Relaxed surfaces of Ag2ThTe2Zn3O12 (I41/acd)

Miller indices refer to the conventional cell with roughly a = 12.6 Å, c = 13.0 Å. A slab's termination, or an adsorbate's site, needn't be the most stable one. Unless it was free, the lattice is the bulk crystal's, which may come from another functional.

A (101) slab (16 Ag, 96 O, 16 Te, 8 Th and 24 Zn atoms), relaxed in r2SCAN with the first 84 atoms held:
160
Lattice="11.0338 0 0 3.8718 10.3321 0 0 0 33.6138" pbc="T T F"
O 10.349 6.671 12.212
O 5.678 8.241 12.151
O 7.62 2.135 12.341
O 4.521 2.302 12.359
Zn 13.557 9.397 12.737
Th 6.049 0.369 12.758
Ag 6.15 4.263 12.795
Zn 2.468 5.535 12.758
O 4.304 6.13 12.773
O 11.645 8.903 12.928
O 2.171 1.002 13.061
O 10.038 3.614 13.136
O 9.926 0.938 13.169
O 2.103 3.71 13.274
O 9.187 8.621 13.706
O 6.816 6.431 13.764
Te 3.29 2.281 13.891
Te 8.807 2.281 13.891
Te 5.226 7.447 13.891
Te 10.743 7.447 13.891
O 3.636 8.463 14.018
O 12.299 6.273 14.076
O 4.478 0.851 14.508
O 7.577 0.947 14.646
O 7.688 3.623 14.613
O 4.409 3.559 14.721
O 9.841 5.99 14.854
Ag 0.43 0.298 14.987
Th 11.565 4.193 15.024
Zn 7.929 5.496 15.046
O 6.148 8.763 15.01
Zn 7.985 9.359 15.024
O 2.06 2.259 15.424
O 9.994 2.426 15.442
O 4.774 6.653 15.631
O 11.136 8.222 15.57
Ag 5.947 2.272 16.156
Zn 4.168 4.838 16.156
Ag 13.4 7.438 16.156
Zn 11.621 10.004 16.156
O 2.256 4.908 16.682
O 13.46 9.833 16.743
O 7.323 5.908 16.889
O 8.254 8.868 16.871
Zn 2.232 1.547 17.267
Zn 9.63 2.851 17.289
O 10.832 4.361 17.303
Ag 9.731 6.745 17.326
Th 6.049 8.017 17.289
O 4.971 10.263 17.459
O 5.281 4.163 17.592
O 6.616 0.281 17.667
O 4.071 1.116 17.699
O 7.793 3.149 17.805
O 3.843 8.06 18.237
O 11.995 6.608 18.295
Te 6.871 4.763 18.422
Te 12.388 4.763 18.422
Te 8.807 9.929 18.422
Te 14.324 9.929 18.422
O 1.748 2.918 18.549
O 9.899 1.466 18.607
O 5.949 6.376 19.039
O 9.671 8.41 19.144
O 7.127 9.245 19.177
O 8.461 5.362 19.252
O 12.643 9.595 19.385
Ag 4.011 2.78 19.518
O 2.911 5.165 19.54
Th 7.694 1.509 19.554
Zn 4.113 6.675 19.554
Zn 11.51 7.978 19.576
O 5.488 0.658 19.972
O 6.419 3.618 19.954
O 4.154 10.025 20.101
O 11.486 4.618 20.162
Ag 11.376 2.088 20.687
Zn 9.574 4.688 20.687
Ag 7.795 7.254 20.687
Zn 5.993 9.854 20.687
O 8.968 2.873 21.212
O 2.606 1.304 21.273
O 3.748 7.099 21.402
O 11.683 7.267 21.42
O 11.03 1.064 7.881
O 12.208 3.935 7.894
O 9.016 5.246 8.079
O 7.588 9.786 8.099
Ag 2.318 1.806 8.342
Th 10.118 3.181 8.363
Zn 9.925 6.796 8.545
O 4.172 8.613 8.549
Zn 6.11 8.764 8.596
O 11.804 6.549 8.713
O 3.375 5.623 8.77
O 9.852 8.643 9.044
O 12.696 10.141 9.038
O 4.653 1.679 9.126
O 7.967 3.031 9.192
Te 7.151 4.909 9.22
Te 12.737 5.032 9.389
O 6.446 7.028 9.411
Te 8.865 10.192 9.417
Te 14.548 10.232 9.369
O 1.492 0.119 9.953
O 2.472 3.481 10.244
O 11.004 4.369 10.158
Ag 11.996 8.315 10.242
O 10.175 1.597 10.281
Zn 8.159 1.478 10.354
Th 4.389 6.861 10.38
O 6.517 0.417 10.513
Zn 4.342 3.098 10.495
O 5.559 4.612 10.493
O 8.155 5.289 10.763
O 14.253 9.051 10.942
O 13.149 6.115 10.978
O 8.075 9.81 11.094
Ag 11.781 2.361 11.658
Zn 9.845 4.891 11.65
Ag 7.972 7.382 11.69
Zn 6.147 10.047 11.666
Zn 5.909 0.266 21.842
O 7.891 0.548 21.811
Zn 5.825 4.049 21.751
Th 2.156 5.298 21.813
Ag 13.356 9.176 21.81
O 3.891 3.558 22.02
O 9.251 6.039 21.971
O 6.176 8.589 22.165
O 6.075 5.863 22.257
O 9.429 8.765 22.458
O 6.623 2.602 22.693
O 1.531 3.27 22.919
Te 10.394 7.145 22.946
Te 5.013 7.252 22.939
O 4.501 0.775 23.024
Te 3.056 2.029 22.973
Te 8.408 2.094 22.976
O 10.287 1.579 23.11
Zn 0.35 0.131 23.515
O 11.469 5.589 23.464
Zn 10.828 3.66 23.61
O 3.824 8.622 23.627
O 3.737 5.934 23.738
O 8.974 3.67 23.913
O 2.127 0.614 23.961
O 11.592 8.244 23.999
Th 7.751 9.096 24.179
O 9.112 7.114 24.39
Zn 4.609 4.439 24.534
O 6.102 7.388 24.511
O 7.991 1.139 24.567
O 3.595 2.793 24.625
Ag 7.625 5.436 24.586
Zn 10.924 9.847 24.704
Ag 13.294 7.217 24.871
O 6.213 4.053 25.305
Ag 5.753 1.967 25.373
O 9.223 10.058 25.473

A (112) slab (16 Ag, 96 O, 16 Te, 8 Th and 24 Zn atoms), relaxed in r2SCAN with the first 68 atoms held:
160
Lattice="11.0338 0 0 0 17.779 0 0 0 28.251" pbc="T T F"
Zn 3.877 9.979 12.138
Zn 9.394 16.689 12.138
O 1.515 0.204 12.224
Ag 3.924 1.147 12.172
Ag 9.44 7.742 12.172
O 7.032 8.686 12.224
O 9.069 2.742 12.286
O 3.553 6.148 12.286
O 1.319 4.241 12.491
O 6.836 4.649 12.491
O 1.966 9.652 12.555
O 7.482 17.017 12.555
O 9.704 12.419 12.752
O 1.769 12.572 12.822
O 7.286 14.097 12.822
O 4.187 14.25 12.752
O 3.863 3.506 12.888
O 9.38 5.384 12.888
O 6.187 1.523 13.076
O 0.67 7.367 13.076
O 10.541 9.805 13.368
Ag 5.656 12.187 13.446
Ag 0.139 14.481 13.446
O 5.024 16.863 13.368
Zn 5.702 3.355 13.48
Zn 0.185 5.535 13.48
O 4.99 9.828 13.717
O 10.507 16.84 13.717
O 0.141 1.703 13.834
O 5.658 7.187 13.834
Te 1.063 0 14.126
Te 6.58 0 14.126
Zn 9.339 2.222 14.126
Zn 3.822 6.667 14.126
Te 1.063 8.89 14.126
Te 6.58 8.89 14.126
Zn 9.339 11.112 14.126
Zn 3.822 15.557 14.126
O 7.503 10.592 14.417
O 1.986 16.076 14.417
O 2.653 0.939 14.534
O 8.17 7.951 14.534
Ag 1.988 3.298 14.805
Ag 7.505 5.592 14.805
Zn 1.942 12.244 14.771
Zn 7.458 14.424 14.771
O 8.137 0.916 14.883
O 2.62 7.974 14.883
O 1.457 10.412 15.175
O 6.974 16.256 15.175
O 5.875 3.682 15.429
O 0.358 5.207 15.429
O 3.78 12.395 15.363
O 9.297 14.273 15.363
O 8.974 3.529 15.499
O 3.457 5.36 15.499
O 5.678 0.762 15.696
O 0.161 8.127 15.696
O 6.325 13.13 15.76
O 0.808 13.538 15.76
O 6.128 9.093 16.027
O 9.608 11.631 15.965
O 4.091 15.037 15.965
O 0.611 17.575 16.027
Zn 3.766 1.09 16.113
Zn 9.283 7.8 16.113
Ag 3.72 10.037 16.079
Ag 9.237 16.632 16.079
O 10.456 9.519 7.199
O 4.128 10.858 8.728
Te 10.293 8.784 8.826
Te 5.09 9.143 8.862
Zn 2.338 10.905 9.083
O 0.398 7.303 9.164
Zn 8.162 7.349 9.207
O 6.584 10.185 9.281
O 6.303 7.469 9.364
O 0.801 9.909 9.542
Ag 5.626 12.413 9.66
Zn 0.262 5.597 9.92
Ag 0.079 14.25 9.921
O 6.856 17.092 9.852
O 10.887 0.426 9.959
O 2.136 5.459 10.14
O 4.172 14.074 10.142
Ag 7.473 1.168 10.22
O 7.602 3.334 10.176
O 1.835 12.408 10.218
O 9.643 12.484 10.232
O 7.167 13.954 10.172
O 10.18 4.196 10.438
Zn 5.761 3.091 10.525
O 4.669 4.594 10.513
O 7.999 5.998 10.609
O 4.4 8.703 10.639
O 9.56 9.538 10.569
O 2.451 2.76 10.693
O 4.057 17.183 10.773
O 9.78 0.433 10.887
Zn 7.668 10.032 10.895
Ag 1.963 7.776 10.96
Th 5.831 15.806 11.17
Zn 2.394 16.572 11.205
Th 0.316 2.144 11.397
Th 5.757 6.669 11.445
O 1.772 14.825 11.368
Te 2.959 4.427 11.483
Te 8.547 4.385 11.517
Th 0.175 11.171 11.473
Te 3.036 13.347 11.503
Te 8.399 13.283 11.481
O 9.509 14.873 11.469
O 4.117 11.79 11.596
O 7.334 11.718 11.653
O 0.309 2.828 16.598
O 3.527 2.9 16.655
Te 4.608 4.457 16.748
Te 10.13 13.275 16.734
Th 7.469 2.281 16.778
Te 10.279 4.393 16.77
O 9.169 5.984 16.782
Te 4.685 13.317 16.768
Th 1.887 15.559 16.806
O 5.872 5.936 16.883
Th 7.328 11.033 16.854
Zn 5.25 7.682 17.046
Th 1.813 6.917 17.081
Ag 5.681 16.665 17.291
Zn 11.009 1.143 17.356
O 8.897 9.322 17.364
O 3.587 8.294 17.478
O 5.193 11.65 17.558
O 10.679 14.887 17.642
O 3.243 17.592 17.612
O 9.117 0.648 17.682
Zn 1.883 11.981 17.726
O 2.974 13.483 17.738
O 8.498 13.086 17.813
O 5.809 3.519 18.033
O 9.035 3.594 18.019
Ag 0.171 10.058 18.031
O 0.477 5.064 18.08
O 3.471 5.185 18.109
O 0.042 12.223 18.075
O 5.508 14.348 18.111
Ag 7.565 5.36 18.33
O 7.79 9.315 18.292
Zn 7.382 14.487 18.331
O 0.788 8.203 18.399
Ag 2.018 3.523 18.591
O 6.843 1.019 18.709
O 1.341 16.358 18.887
O 1.06 1.296 18.97
Zn 10.515 16.239 19.044
O 7.245 16.193 19.087
Zn 5.306 2.015 19.168
Te 2.554 0.254 19.389
Te 8.385 17.674 19.425
O 3.516 1.968 19.523
O 8.222 0.63 21.052

A (001) slab (16 Ag, 96 O, 16 Te, 8 Th and 24 Zn atoms), relaxed in r2SCAN with the first 68 atoms held:
160
Lattice="12.5717 0 0 0 12.5717 0 0 0 29.0242" pbc="T T F"
O 1.741 0.413 12.266
O 10.831 5.873 12.266
O 4.545 6.699 12.266
O 8.027 12.159 12.266
O 12.015 1.852 12.567
O 0.557 4.434 12.567
O 6.842 8.137 12.567
O 5.729 10.72 12.567
Te 0 0 12.878
Te 6.286 0 12.878
Ag 9.429 1.521 12.878
Zn 3.143 1.602 12.878
Zn 9.429 4.684 12.878
Ag 3.143 4.765 12.878
Te 0 6.286 12.878
Te 6.286 6.286 12.878
Ag 9.429 7.806 12.878
Zn 3.143 7.887 12.878
Zn 9.429 10.97 12.878
Ag 3.143 11.051 12.878
O 6.842 1.852 13.19
O 5.729 4.434 13.19
O 12.015 8.137 13.19
O 0.557 10.72 13.19
O 4.545 0.413 13.491
O 8.027 5.873 13.491
O 1.741 6.699 13.491
O 10.831 12.159 13.491
O 2.46 2.748 14.346
O 10.112 3.538 14.346
O 3.826 9.034 14.346
O 8.746 9.824 14.346
Th 0 3.143 14.512
Zn 6.286 3.143 14.512
Zn 0 9.429 14.512
Th 6.286 9.429 14.512
O 0.395 0.683 14.678
O 12.177 5.603 14.678
O 5.891 6.969 14.678
O 6.681 11.888 14.678
O 9.016 1.402 15.534
O 3.556 4.884 15.534
O 9.842 7.688 15.534
O 2.73 11.169 15.534
O 4.994 2.586 15.835
O 7.577 3.699 15.835
O 1.291 8.872 15.835
O 11.28 9.985 15.835
Zn 1.541 0 16.146
Ag 4.663 0 16.146
Zn 7.827 0 16.146
Ag 10.949 0 16.146
Te 3.143 3.143 16.146
Te 9.429 3.143 16.146
Ag 1.622 6.286 16.146
Zn 4.745 6.286 16.146
Ag 7.908 6.286 16.146
Zn 11.03 6.286 16.146
Te 3.143 9.429 16.146
Te 9.429 9.429 16.146
O 11.28 2.586 16.458
O 1.291 3.699 16.458
O 7.577 8.872 16.458
O 4.994 9.985 16.458
O 2.73 1.402 16.759
O 9.842 4.884 16.759
O 3.556 7.688 16.759
O 9.016 11.169 16.759
O 10.204 2.717 7.898
O 2.143 3.485 7.937
O 0.315 6.453 8.021
Th 12.516 2.754 8.062
O 12.333 0.667 8.249
Zn 0.176 8.247 8.312
Ag 10.948 5.837 8.492
O 2.9 7.515 8.934
O 9.788 11.218 8.855
O 3.509 1.335 8.98
O 9.1 4.922 9.045
Ag 1.596 12.294 8.978
O 1.303 9.574 9.194
O 7.64 2.541 9.335
O 4.825 3.771 9.317
O 8.965 7.84 9.289
O 11.299 9.102 9.307
O 3.506 11.016 9.381
Zn 1.438 6.099 9.543
Zn 11.081 0.029 9.558
Te 3.033 3.092 9.584
Te 9.463 3.085 9.607
Ag 7.926 0.064 9.746
Te 3.179 9.184 9.7
Te 9.439 9.597 9.688
Ag 4.61 6.105 9.765
O 11.344 3.648 9.939
Zn 4.366 0.053 10.025
O 1.261 2.379 10.033
O 4.955 8.76 10.023
O 7.692 10.154 10.04
Zn 8.237 6.256 10.054
O 9.894 1.36 10.315
O 2.515 4.786 10.342
O 5.852 0.584 11.047
Th 6.242 3.144 11.021
O 6.731 5.695 11.049
O 0.451 7.024 11.099
Zn 6.322 9.446 11.141
O 12.143 11.818 11.092
Zn 0.04 3.146 11.261
Th 0.003 9.44 11.265
O 3.819 2.651 11.379
O 8.759 3.591 11.394
O 2.519 9.161 11.48
O 10.071 9.696 11.485
O 12.306 6.938 17.483
O 0.27 12.027 17.501
O 6.656 0.702 17.666
O 5.82 5.49 17.68
Th 6.332 3.061 17.787
Zn 6.217 9.264 17.778
O 8.798 2.691 17.946
Zn 0.018 3.126 17.925
O 10.135 8.977 17.924
Th 12.551 9.519 17.88
O 2.416 9.898 17.923
O 3.753 3.568 17.958
O 8.066 6.652 18.719
O 4.457 12.272 18.878
Zn 9.373 1.201 18.998
O 0.889 1.779 18.966
O 11.991 4.569 19.026
Zn 3.124 4.996 19.029
O 5.609 7.928 19
O 6.662 10.663 18.985
Te 0.126 0.082 19.305
Ag 3.16 1.528 19.271
Ag 9.489 4.733 19.279
Te 12.401 6.375 19.292
Te 6.375 6.223 19.444
Zn 9.284 7.985 19.493
Zn 3.233 10.874 19.514
Te 6.249 12.471 19.502
O 11.827 10.972 19.58
O 11.099 0.98 19.686
O 7.051 4.373 19.742
O 1.669 5.96 19.683
O 0.333 8.168 19.687
O 5.731 1.905 19.837
O 8.074 0.267 19.931
Ag 9.556 10.912 19.954
O 10.729 6.656 20.063
Ag 2.803 7.924 20.115
O 1.679 12.075 20.14
O 4.653 5.236 20.18
O 4.055 9.577 20.649
Zn 5.499 3.588 20.669
O 8.342 9.159 20.652
Th 6.218 9.361 20.994
O 6.564 6.909 21.161
O 5.964 11.773 21.208

A (100) slab (16 Ag, 96 O, 16 Te, 8 Th and 24 Zn atoms), relaxed in r2SCAN with the first 60 atoms held:
160
Lattice="12.5717 0 0 0 13.0722 0 0 0 27.4727" pbc="T T F"
Te 0 0 11.636
Te 6.286 0 11.636
Zn 3.143 1.634 11.636
Th 9.429 1.634 11.636
Th 3.143 4.902 11.636
Zn 9.429 4.902 11.636
Te 0 6.536 11.636
Te 6.286 6.536 11.636
Zn 3.143 8.17 11.636
Th 9.429 8.17 11.636
Th 3.143 11.438 11.636
Zn 9.429 11.438 11.636
O 6.969 1.8 12.031
O 5.603 4.736 12.031
O 11.888 8.336 12.031
O 0.683 11.272 12.031
O 4.434 0.312 12.193
O 8.137 6.225 12.193
O 1.852 6.848 12.193
O 10.72 12.761 12.193
O 2.586 2.957 12.928
O 9.985 3.58 12.928
O 3.699 9.493 12.928
O 8.872 10.116 12.928
Zn 6.286 3.268 13.177
Zn 0 9.804 13.177
Ag 0 3.268 13.259
Ag 6.286 9.804 13.259
O 0.413 0.613 13.377
O 12.159 5.924 13.377
O 5.873 7.149 13.377
O 6.699 12.46 13.377
O 9.034 1.468 14.096
O 3.538 5.068 14.096
O 9.824 8.004 14.096
O 2.748 11.604 14.096
O 4.884 2.655 14.366
O 7.688 3.881 14.366
O 1.402 9.192 14.366
O 11.169 10.417 14.366
Zn 1.602 0 14.779
Ag 4.765 0 14.779
Zn 7.887 0 14.779
Ag 11.051 0 14.779
Te 3.143 3.268 14.779
Te 9.429 3.268 14.779
Ag 1.521 6.536 14.779
Zn 4.684 6.536 14.779
Ag 7.806 6.536 14.779
Zn 10.97 6.536 14.779
Te 3.143 9.804 14.779
Te 9.429 9.804 14.779
O 11.169 2.655 15.192
O 1.402 3.881 15.192
O 7.688 9.192 15.192
O 4.884 10.417 15.192
O 2.748 1.468 15.462
O 9.824 5.068 15.462
O 3.538 8.004 15.462
O 9.034 11.604 15.462
O 8.252 2.551 7.371
Ag 6.286 3.268 7.433
O 4.32 3.985 7.371
O 10.606 9.087 7.371
Ag 0 9.804 7.433
O 1.966 10.521 7.371
O 3.431 1.382 7.935
O 9.14 5.154 7.935
O 2.855 7.918 7.935
O 9.717 11.69 7.935
Ag 1.473 0.034 8.449
Ag 11.099 6.502 8.449
Ag 4.813 6.57 8.449
Ag 7.759 13.038 8.449
Te 3.097 3.182 8.523
Te 9.475 3.354 8.523
Te 3.189 9.718 8.523
Te 9.383 9.89 8.523
O 1.281 2.804 8.569
O 11.291 3.732 8.569
O 5.005 9.34 8.569
O 7.567 10.268 8.569
Zn 4.468 0.114 8.847
Zn 8.104 6.422 8.847
Zn 1.818 6.65 8.847
Zn 10.754 12.958 8.847
O 9.804 1.495 9.237
O 2.768 5.041 9.237
O 9.054 8.031 9.237
O 3.518 11.577 9.237
O 5.988 0.563 9.802
O 6.584 5.973 9.802
O 0.298 7.099 9.802
O 12.274 12.509 9.802
Zn 0 3.268 9.984
Zn 6.286 9.804 9.984
O 3.721 2.918 10.291
O 8.85 3.618 10.291
O 2.564 9.454 10.291
O 10.007 10.154 10.291
O 1.862 0.328 11.04
O 10.709 6.208 11.04
O 4.424 6.864 11.04
O 8.148 12.744 11.04
O 11.904 1.803 11.164
O 0.668 4.734 11.164
O 6.953 8.339 11.164
O 5.618 11.27 11.164
O 6.665 0.356 16.277
Ag 6.286 3.268 16.293
O 5.907 6.18 16.277
O 12.192 6.892 16.277
Ag 0 9.804 16.293
O 0.379 12.716 16.277
Zn 0 3.268 16.37
Zn 6.286 9.804 16.37
O 8.782 2.894 16.545
O 3.79 3.642 16.545
O 10.076 9.431 16.545
O 2.496 10.178 16.545
O 10.733 0.557 17.54
O 0.934 2.049 17.542
O 11.637 4.487 17.542
O 1.839 5.979 17.54
O 8.125 7.093 17.54
O 5.351 8.585 17.542
O 7.22 11.023 17.542
O 4.447 12.515 17.54
Th 3.416 1.626 17.894
Th 9.155 4.91 17.894
Th 2.869 8.162 17.894
Th 9.702 11.446 17.894
Te 0.087 0.339 18.066
Te 12.485 6.197 18.066
Te 6.199 6.876 18.066
Te 6.373 12.733 18.066
Zn 9.217 1.693 18.191
Zn 3.354 4.843 18.191
Zn 9.64 8.229 18.191
Zn 2.931 11.379 18.191
O 8.216 0.07 18.581
O 5.761 1.429 18.581
O 6.811 5.107 18.581
O 4.356 6.466 18.581
O 10.642 6.606 18.581
O 0.525 7.965 18.581
O 12.047 11.643 18.581
O 1.93 13.002 18.581
Zn 6.286 3.268 19.048
Zn 0 9.804 19.048
O 8.447 3.202 19.095
O 4.125 3.334 19.095
O 10.41 9.739 19.095
O 2.161 9.87 19.095
Ag 0 3.268 19.618
Ag 6.286 9.804 19.618
O 12.243 1.184 19.694
O 0.329 5.352 19.694
O 6.615 7.72 19.694
O 5.957 11.888 19.694
